Relaxed structures: P63mc PbI2(0001) [4H polytype] on Cmc21 SrBi2Ta2O9(100)

5 cells of PbI2(0001) on 3 of SrBi2Ta2O9(100), with [1-100] along [01-1]; the film is strained by +2.6% and −1.3% in the plane and −0.7% along its normal. The learned potential PET-MAD placed the film on the substrate, for up to three pairs of terminations. DFT then relaxed up to 6 Å on each side of the interface, with the rest of the substrate held and the rest of the film rigid, and the same atoms of each slab alone.

The strained slab of P63mc PbI2(0001) [4H polytype] alone (40 I and 20 Pb atoms), relaxed in r2SCAN+rVV10:
60
Lattice="5.518 5.5331 0 -11.036 5.5331 0 0 0 38.4" pbc="T T F"
I -0.879 3.736 6.782
I 3.535 4.843 6.782
I -8.604 5.95 6.782
I -4.19 7.056 6.782
I 0.224 8.163 6.782
Pb -0.118 1.185 8.652
Pb -3.428 4.504 8.652
Pb 0.986 5.611 8.652
Pb -6.739 7.824 8.652
Pb -2.325 8.931 8.652
I -2.666 1.954 10.512
I 1.748 3.061 10.512
I -5.977 5.274 10.512
I -1.562 6.381 10.512
I -4.873 9.701 10.512
I -5.182 2.762 13.822
I -0.767 3.869 13.822
I 3.647 4.975 13.822
I -8.492 6.082 13.822
I -4.078 7.189 13.822
Pb -2.633 1.996 15.683
Pb 1.782 3.103 15.683
Pb -5.944 5.316 15.683
Pb -1.529 6.423 15.683
Pb -4.84 9.743 15.683
I -0.077 1.236 17.547
I -3.388 4.556 17.547
I 1.026 5.662 17.547
I -6.699 7.876 17.547
I -2.284 8.982 17.547
I -5.239 2.694 20.832
I -0.825 3.801 20.832
I 3.589 4.907 20.832
I -8.55 6.014 20.832
I -4.136 7.12 20.832
Pb -0.066 1.245 22.7
Pb -3.377 4.565 22.7
Pb 1.038 5.672 22.7
Pb -6.688 7.885 22.7
Pb -2.273 8.992 22.7
I -2.625 2.007 24.565
I 1.79 3.113 24.565
I -5.936 5.326 24.565
I -1.521 6.433 24.565
I -4.832 9.753 24.565
I -5.138 2.816 27.89
I -0.724 3.922 27.89
I 3.69 5.029 27.89
I -8.449 6.136 27.89
I -4.035 7.242 27.89
Pb -2.587 2.047 29.752
Pb 1.827 3.153 29.752
Pb -5.898 5.367 29.752
Pb -1.484 6.473 29.752
Pb -4.794 9.793 29.752
I -0.037 1.277 31.618
I -3.348 4.596 31.618
I 1.067 5.703 31.618
I -6.659 7.916 31.618
I -2.244 9.023 31.618
